Relaxed structures from a DFT study of tricarbonyl(1,3-cyclohexadiene)ruthenium adsorbed on 4H-SiC(0001), with one OH on each top Si atom

They can include metastable forms and reference structures, such as a clean host or a free molecule. Learned potentials proposed many of the starting structures, and made any amorphous part.

A slab (C57H32O15RuSi48), relaxed in r2SCAN+rVV10 with the first 36 atoms held:
153
Lattice="10.6518 0 0 -5.3259 9.2248 0 0 0 32" pbc="T T F"
H 0 0 5
H 5.326 0 5
H 2.663 1.538 5
H 7.989 1.538 5
H 0 3.075 5
H 5.326 3.075 5
H -2.663 4.613 5
H 2.663 4.613 5
H 0 6.15 5
H 5.326 6.15 5
H -2.663 7.688 5
H 2.663 7.688 5
C 0 0 6.098
C 5.326 0 6.098
C 2.663 1.537 6.098
C 7.989 1.537 6.098
C 0 3.075 6.098
C 5.326 3.075 6.098
C -2.663 4.612 6.098
C 2.663 4.612 6.098
C 0 6.15 6.098
C 5.326 6.15 6.098
C -2.663 7.687 6.098
C 2.663 7.687 6.098
Si 3.551 0 6.729
Si 8.877 0 6.729
Si 0.888 1.537 6.729
Si 6.213 1.537 6.729
Si -1.775 3.075 6.729
Si 3.551 3.075 6.729
Si 0.888 4.612 6.729
Si 6.213 4.612 6.729
Si -1.775 6.15 6.729
Si 3.551 6.15 6.729
Si -4.438 7.687 6.729
Si 0.888 7.687 6.729
C 3.551 0.001 8.617
C 8.877 0.001 8.617
C 0.888 1.536 8.617
C 6.214 1.536 8.617
C -1.775 3.076 8.617
C 3.551 3.076 8.617
C 0.888 4.611 8.617
C 6.214 4.611 8.617
C -1.775 6.151 8.617
C 3.551 6.151 8.616
C -4.438 7.686 8.617
C 0.888 7.686 8.617
Si 2.664 1.539 9.246
Si 7.989 1.539 9.247
Si 0 3.073 9.246
Si 5.326 3.073 9.247
Si -2.663 4.614 9.246
Si 2.663 4.614 9.245
Si 0 6.148 9.246
Si 5.326 6.148 9.246
Si -2.663 7.689 9.246
Si 2.663 7.689 9.246
Si -5.326 9.223 9.246
Si 0 9.223 9.247
C 2.664 1.542 11.13
C 7.989 1.542 11.13
C 0.001 3.07 11.129
C 5.327 3.07 11.13
C -2.663 4.616 11.13
C 2.663 4.617 11.128
C 0 6.146 11.13
C 5.326 6.145 11.129
C -2.663 7.692 11.13
C 2.663 7.692 11.128
C 0 9.22 11.13
C 5.326 9.221 11.129
Si 1.775 0.007 11.764
Si 7.102 0.006 11.765
Si 4.439 1.53 11.766
Si 9.765 1.532 11.765
Si 1.777 3.081 11.763
Si 7.101 3.081 11.767
Si -0.886 4.605 11.764
Si 4.438 4.605 11.762
Si -3.55 6.156 11.763
Si 1.776 6.157 11.764
Si -0.887 7.681 11.766
Si 4.438 7.682 11.762
C 1.78 0.018 13.656
C 7.107 0.017 13.654
C 4.445 1.519 13.66
C 9.77 1.522 13.658
C 1.783 3.092 13.653
C 7.106 3.093 13.661
C -0.881 4.594 13.654
C 4.443 4.594 13.652
C -3.546 6.166 13.655
C 1.781 6.167 13.656
C -0.883 7.67 13.66
C 4.444 7.673 13.652
Si 2.675 1.557 14.265
Si 8.001 1.556 14.268
Si 0.015 3.056 14.266
Si 5.337 3.056 14.269
Si -2.649 4.634 14.263
Si 2.676 4.632 14.263
Si 0.013 6.129 14.266
Si 5.335 6.131 14.255
Si -2.654 7.707 14.264
Si 2.676 7.708 14.265
Si -5.314 9.207 14.264
Si 0.014 9.203 14.27
O 2.773 1.633 15.915
O 8.111 1.625 15.913
O 0.153 2.993 15.909
O 5.421 2.979 15.921
O -2.526 4.718 15.911
O 2.785 4.712 15.912
O 5.411 6.05 15.904
O 0.117 6.054 15.914
O -2.577 7.78 15.913
O 2.782 7.784 15.914
O -5.21 9.131 15.915
O 0.144 9.135 15.915
H 1.979 2.021 16.318
H 7.311 1.963 16.341
H 4.624 2.581 16.309
H 1.982 5.067 16.326
H 7.372 5.142 16.346
H -0.682 5.681 16.322
H 4.591 5.697 16.288
H -3.343 8.233 16.3
H 1.982 8.15 16.325
H 4.622 8.814 16.326
H -0.634 2.684 16.383
H -0.615 8.747 16.377
H 5.794 4.496 18.016
H 5.994 7.027 18.02
O -1.301 3.171 18.529
O -0.905 7.753 18.514
C -1.824 4.111 18.928
C 5.904 5.055 18.94
C 6.013 6.467 18.946
C -1.589 6.924 18.916
Ru -2.75 5.605 19.678
H 6.171 3.349 20.215
C 6.091 4.432 20.218
C 6.295 7.049 20.224
H -4.108 8.106 20.224
C 5.424 5.028 21.44
C -1.997 5.553 21.427
C 5.549 6.559 21.447
H 4.37 4.728 21.451
H 4.558 7.026 21.468
H 5.873 4.601 22.339
H 6.067 6.901 22.345
O -1.619 5.528 22.508

A slab (C57H32O15RuSi48), relaxed in r2SCAN+rVV10 with the first 36 atoms held:
153
Lattice="10.6518 0 0 -5.3259 9.2248 0 0 0 32" pbc="T T F"
H 0 0 5
H 5.326 0 5
H 2.663 1.538 5
H 7.989 1.538 5
H 0 3.075 5
H 5.326 3.075 5
H -2.663 4.613 5
H 2.663 4.613 5
H 0 6.15 5
H 5.326 6.15 5
H -2.663 7.688 5
H 2.663 7.688 5
C 0 0 6.098
C 5.326 0 6.098
C 2.663 1.537 6.098
C 7.989 1.537 6.098
C 0 3.075 6.098
C 5.326 3.075 6.098
C -2.663 4.612 6.098
C 2.663 4.612 6.098
C 0 6.15 6.098
C 5.326 6.15 6.098
C -2.663 7.687 6.098
C 2.663 7.687 6.098
Si 3.551 0 6.729
Si 8.877 0 6.729
Si 0.888 1.537 6.729
Si 6.213 1.537 6.729
Si -1.775 3.075 6.729
Si 3.551 3.075 6.729
Si 0.888 4.612 6.729
Si 6.213 4.612 6.729
Si -1.775 6.15 6.729
Si 3.551 6.15 6.729
Si -4.438 7.687 6.729
Si 0.888 7.687 6.729
C 3.551 0.002 8.617
C 8.877 0.001 8.617
C 0.888 1.536 8.617
C 6.214 1.536 8.617
C -1.775 3.076 8.617
C 3.551 3.076 8.617
C 0.888 4.611 8.617
C 6.214 4.611 8.617
C -1.775 6.152 8.617
C 3.551 6.151 8.617
C -4.438 7.686 8.617
C 0.888 7.686 8.617
Si 2.663 1.539 9.246
Si 7.989 1.539 9.246
Si 0 3.074 9.246
Si 5.326 3.073 9.245
Si -2.662 4.615 9.245
Si 2.663 4.614 9.246
Si 0 6.148 9.247
Si 5.326 6.148 9.246
Si -2.662 7.689 9.246
Si 2.663 7.689 9.247
Si -5.325 9.223 9.246
Si 0.001 9.223 9.247
C 2.663 1.542 11.129
C 7.99 1.542 11.129
C 0.001 3.071 11.13
C 5.325 3.07 11.128
C -2.662 4.618 11.128
C 2.664 4.617 11.129
C 0.001 6.146 11.13
C 5.327 6.146 11.129
C -2.662 7.693 11.13
C 2.663 7.692 11.13
C 0.001 9.22 11.131
C 5.327 9.22 11.129
Si 1.776 0.007 11.765
Si 7.102 0.007 11.766
Si 4.438 1.531 11.764
Si 9.766 1.531 11.763
Si 1.776 3.082 11.764
Si 7.102 3.082 11.759
Si -0.887 4.607 11.765
Si 4.439 4.607 11.764
Si -3.55 6.157 11.763
Si 1.776 6.156 11.765
Si -0.887 7.681 11.766
Si 4.439 7.681 11.764
C 7.106 3.093 13.646
C 1.781 0.018 13.658
C 7.108 0.018 13.662
C 4.443 1.52 13.656
C 9.772 1.52 13.653
C 1.782 3.093 13.655
C -0.883 4.596 13.659
C 4.444 4.596 13.655
C -3.545 6.169 13.653
C 1.782 6.167 13.656
C -0.881 7.67 13.658
C 4.444 7.67 13.656
Si 2.675 1.558 14.267
Si 8.002 1.563 14.258
Si 0.013 3.056 14.262
Si 5.34 3.055 14.258
Si -2.654 4.633 14.262
Si 2.676 4.632 14.267
Si 0.013 6.129 14.271
Si 5.339 6.13 14.266
Si -2.65 7.707 14.265
Si 2.677 7.706 14.265
Si -5.315 9.205 14.266
Si 0.012 9.206 14.268
O 2.772 1.636 15.916
O 8.104 1.67 15.904
O 0.121 2.979 15.911
O 5.456 2.983 15.904
O -2.573 4.699 15.91
O 2.787 4.696 15.913
O 0.147 6.064 15.915
O 5.457 6.062 15.913
O -2.543 7.782 15.914
O 2.794 7.78 15.914
O -5.231 9.117 15.918
O 0.097 9.122 15.92
H 1.981 2.025 16.321
H 7.358 2.143 16.308
H -0.694 2.651 16.323
H 4.646 2.67 16.336
H 1.992 5.054 16.338
H 7.286 5.094 16.308
H -3.341 8.144 16.329
H 1.981 8.087 16.343
H -0.704 8.736 16.31
H 4.652 8.661 16.297
H -0.614 5.689 16.382
H 4.692 5.664 16.356
H 6.579 0.742 17.934
H 9.11 0.918 17.997
O -0.845 4.69 18.522
O 5.306 4.409 18.576
C 7.117 0.832 18.871
C 8.53 0.919 18.911
C 6.213 3.809 18.941
C -1.657 3.982 18.919
Ru 7.677 2.807 19.659
C 6.469 1.003 20.139
H 5.387 1.098 20.114
C 9.088 1.167 20.205
H -0.505 1.404 20.233
H 1.387 8.48 21.346
C 7.027 0.306 21.362
C 8.56 0.408 21.404
C 7.627 3.513 21.428
H 3.686 8.635 21.419
H 6.587 0.744 22.259
H 8.888 0.906 22.318
O 7.604 3.858 22.52

A slab (C57H32O15RuSi48), relaxed in r2SCAN+rVV10 with the first 36 atoms held:
153
Lattice="10.6518 0 0 -5.3259 9.2248 0 0 0 32" pbc="T T F"
H 0 0 5
H 5.326 0 5
H 2.663 1.538 5
H 7.989 1.538 5
H 0 3.075 5
H 5.326 3.075 5
H -2.663 4.613 5
H 2.663 4.613 5
H 0 6.15 5
H 5.326 6.15 5
H -2.663 7.688 5
H 2.663 7.688 5
C 0 0 6.098
C 5.326 0 6.098
C 2.663 1.537 6.098
C 7.989 1.537 6.098
C 0 3.075 6.098
C 5.326 3.075 6.098
C -2.663 4.612 6.098
C 2.663 4.612 6.098
C 0 6.15 6.098
C 5.326 6.15 6.098
C -2.663 7.687 6.098
C 2.663 7.687 6.098
Si 3.551 0 6.729
Si 8.877 0 6.729
Si 0.888 1.537 6.729
Si 6.213 1.537 6.729
Si -1.775 3.075 6.729
Si 3.551 3.075 6.729
Si 0.888 4.612 6.729
Si 6.213 4.612 6.729
Si -1.775 6.15 6.729
Si 3.551 6.15 6.729
Si -4.438 7.687 6.729
Si 0.888 7.687 6.729
C 3.551 0.001 8.617
C 8.877 0.001 8.617
C 0.888 1.536 8.617
C 6.214 1.536 8.617
C -1.775 3.076 8.617
C 3.551 3.076 8.617
C 0.888 4.611 8.617
C 6.214 4.611 8.617
C -1.775 6.151 8.617
C 3.551 6.151 8.617
C -4.438 7.686 8.617
C 0.888 7.686 8.617
Si 2.663 1.539 9.246
Si 7.989 1.539 9.246
Si 0 3.073 9.246
Si 5.326 3.073 9.246
Si -2.663 4.614 9.246
Si 2.663 4.614 9.246
Si 0.001 6.148 9.246
Si 5.326 6.148 9.246
Si -2.663 7.688 9.247
Si 2.663 7.689 9.246
Si -5.326 9.223 9.246
Si 0 9.223 9.246
C 2.663 1.542 11.129
C 7.99 1.542 11.129
C 0 3.07 11.129
C 5.327 3.07 11.129
C -2.663 4.617 11.13
C 2.663 4.617 11.129
C 0.001 6.145 11.129
C 5.327 6.145 11.13
C -2.663 7.691 11.13
C 2.663 7.691 11.129
C 0 9.22 11.129
C 5.326 9.22 11.129
Si 1.775 0.007 11.763
Si 7.102 0.005 11.763
Si 4.438 1.531 11.764
Si 9.765 1.531 11.764
Si 1.775 3.081 11.764
Si 7.102 3.081 11.763
Si -0.887 4.606 11.764
Si 4.439 4.605 11.763
Si -3.551 6.156 11.767
Si 1.776 6.156 11.765
Si -0.887 7.68 11.764
Si 4.439 7.681 11.765
C 1.781 0.018 13.653
C 7.107 0.015 13.652
C 4.444 1.52 13.657
C 9.77 1.521 13.657
C 1.78 3.092 13.655
C 7.108 3.091 13.653
C -0.882 4.595 13.654
C 4.444 4.594 13.653
C -3.546 6.166 13.662
C 1.781 6.167 13.657
C -0.881 7.669 13.656
C 4.444 7.671 13.657
Si 2.675 1.558 14.267
Si 8 1.555 14.263
Si 0.012 3.055 14.268
Si 5.341 3.055 14.262
Si -2.65 4.63 14.264
Si 2.676 4.631 14.262
Si 0.012 6.129 14.266
Si 5.335 6.129 14.268
Si -2.651 7.71 14.261
Si 2.675 7.707 14.266
Si -5.313 9.206 14.263
Si 0.014 9.205 14.264
O 2.772 1.628 15.914
O 8.102 1.615 15.909
O 0.136 2.997 15.914
O 5.473 2.991 15.906
O -2.519 4.698 15.912
O 2.796 4.702 15.909
O 0.095 6.041 15.918
O 5.41 6.045 15.918
O -2.56 7.811 15.91
O 2.772 7.786 15.915
O -5.203 9.133 15.913
O 0.125 9.127 15.912
H 1.983 2.014 16.327
H 7.303 1.967 16.33
H 1.997 5.041 16.341
H -0.671 5.575 16.291
H 4.609 5.649 16.302
H 1.977 8.168 16.319
H -3.328 8.264 16.294
H -0.683 8.79 16.329
H 4.634 8.815 16.332
H -0.65 2.667 16.376
H 4.668 2.711 16.367
H 7.327 4.979 16.373
H 6.231 7.084 17.946
H -1.921 6.68 17.983
O -1.567 2.917 18.529
O 4.543 3.72 18.617
C 8.323 3.673 18.937
C -2.488 6.737 18.904
C -3.883 6.978 18.882
C 5.54 4.161 18.978
Ru 7.125 4.964 19.685
H 5.037 6.913 20.148
H -0.914 6.097 20.215
C -1.943 6.445 20.196
C 6.123 6.894 20.158
H -4.078 8.619 21.336
C -2.37 7.27 21.391
C -3.881 7.541 21.364
H -1.81 8.213 21.389
C 7.013 4.264 21.455
H -2.087 6.75 22.308
H 6.296 7.167 22.273
O 6.962 3.917 22.545

A slab (C57H32O15RuSi48), relaxed in r2SCAN+rVV10 with the first 36 atoms held:
153
Lattice="10.6518 0 0 -5.3259 9.2248 0 0 0 32" pbc="T T F"
H 0 0 5
H 5.326 0 5
H 2.663 1.538 5
H 7.989 1.538 5
H 0 3.075 5
H 5.326 3.075 5
H -2.663 4.613 5
H 2.663 4.613 5
H 0 6.15 5
H 5.326 6.15 5
H -2.663 7.688 5
H 2.663 7.688 5
C 0 0 6.098
C 5.326 0 6.098
C 2.663 1.537 6.098
C 7.989 1.537 6.098
C 0 3.075 6.098
C 5.326 3.075 6.098
C -2.663 4.612 6.098
C 2.663 4.612 6.098
C 0 6.15 6.098
C 5.326 6.15 6.098
C -2.663 7.687 6.098
C 2.663 7.687 6.098
Si 3.551 0 6.729
Si 8.877 0 6.729
Si 0.888 1.537 6.729
Si 6.213 1.537 6.729
Si -1.775 3.075 6.729
Si 3.551 3.075 6.729
Si 0.888 4.612 6.729
Si 6.213 4.612 6.729
Si -1.775 6.15 6.729
Si 3.551 6.15 6.729
Si -4.438 7.687 6.729
Si 0.888 7.687 6.729
C 3.551 0.002 8.617
C 8.877 0.001 8.617
C 0.888 1.537 8.617
C 6.213 1.536 8.617
C -1.775 3.076 8.617
C 3.55 3.076 8.617
C 0.888 4.612 8.617
C 6.214 4.611 8.616
C -1.775 6.152 8.617
C 3.55 6.151 8.617
C -4.438 7.686 8.617
C 0.888 7.686 8.617
Si 2.663 1.54 9.247
Si 7.989 1.539 9.246
Si 0 3.074 9.246
Si 5.326 3.073 9.246
Si -2.663 4.614 9.245
Si 2.663 4.614 9.246
Si 0 6.149 9.246
Si 5.326 6.148 9.245
Si -2.663 7.69 9.246
Si 2.663 7.689 9.246
Si -5.325 9.223 9.246
Si 0 9.223 9.247
C 2.663 1.543 11.13
C 7.989 1.541 11.129
C 0 3.071 11.13
C 5.325 3.071 11.128
C -2.663 4.617 11.128
C 2.663 4.617 11.13
C 0 6.146 11.13
C 5.326 6.146 11.128
C -2.663 7.693 11.13
C 2.664 7.692 11.129
C 0 9.22 11.131
C 5.327 9.221 11.129
Si 1.776 0.008 11.766
Si 7.101 0.006 11.765
Si 4.438 1.532 11.765
Si 9.764 1.531 11.764
Si 1.775 3.082 11.766
Si 7.101 3.08 11.762
Si -0.888 4.607 11.763
Si 4.438 4.606 11.764
Si -3.551 6.158 11.761
Si 1.776 6.157 11.764
Si -0.888 7.681 11.766
Si 4.439 7.681 11.763
C 1.782 0.019 13.659
C 7.106 0.016 13.658
C 4.443 1.521 13.655
C 9.769 1.52 13.656
C 1.779 3.093 13.659
C 7.106 3.09 13.652
C -0.883 4.597 13.655
C 4.444 4.596 13.656
C -3.546 6.168 13.651
C 1.782 6.168 13.654
C -0.883 7.67 13.661
C 4.445 7.671 13.653
Si 2.675 1.56 14.271
Si 8 1.556 14.265
Si 0.008 3.056 14.264
Si 5.338 3.055 14.265
Si -2.654 4.632 14.254
Si 2.675 4.634 14.266
Si 0.013 6.129 14.263
Si 5.338 6.131 14.262
Si -2.653 7.707 14.267
Si 2.678 7.707 14.266
Si -5.314 9.205 14.264
Si 0.012 9.207 14.268
O 2.801 1.63 15.917
O 8.104 1.633 15.915
O 0.086 2.985 15.913
O 5.444 2.979 15.914
O -2.579 4.714 15.903
O 2.779 4.707 15.914
O 0.138 6.046 15.91
O 5.449 6.051 15.912
O -2.57 7.787 15.92
O 2.819 7.769 15.909
O -5.214 9.13 15.914
O 0.12 9.139 15.913
H 7.283 1.947 16.326
H -0.683 2.541 16.303
H 4.644 2.614 16.325
H 1.98 5.077 16.323
H 7.252 5.067 16.286
H -0.616 5.625 16.349
H 4.646 5.697 16.326
H -3.367 8.188 16.305
H 4.644 8.743 16.319
H -0.681 8.801 16.34
H 2.038 2.019 16.372
H 2.032 8.072 16.387
H -2.224 6.334 17.969
H -2.069 3.799 18.059
O 1.352 7.632 18.51
O 1.675 3.053 18.562
C 0.996 3.894 18.949
C -2.132 5.804 18.911
C 0.808 6.706 18.914
C -2.048 4.391 18.966
Ru -0.15 5.243 19.683
H -1.841 7.547 20.13
C -1.942 6.466 20.17
H -1.558 2.787 20.303
C -1.788 3.848 20.265
C 0.596 5.321 21.434
C -2.629 5.925 21.405
H 6.974 6.246 21.397
H 7.116 3.947 21.491
C -2.535 4.393 21.463
H -2.18 6.374 22.293
H -2.033 4.072 22.378
O 0.972 5.366 22.515
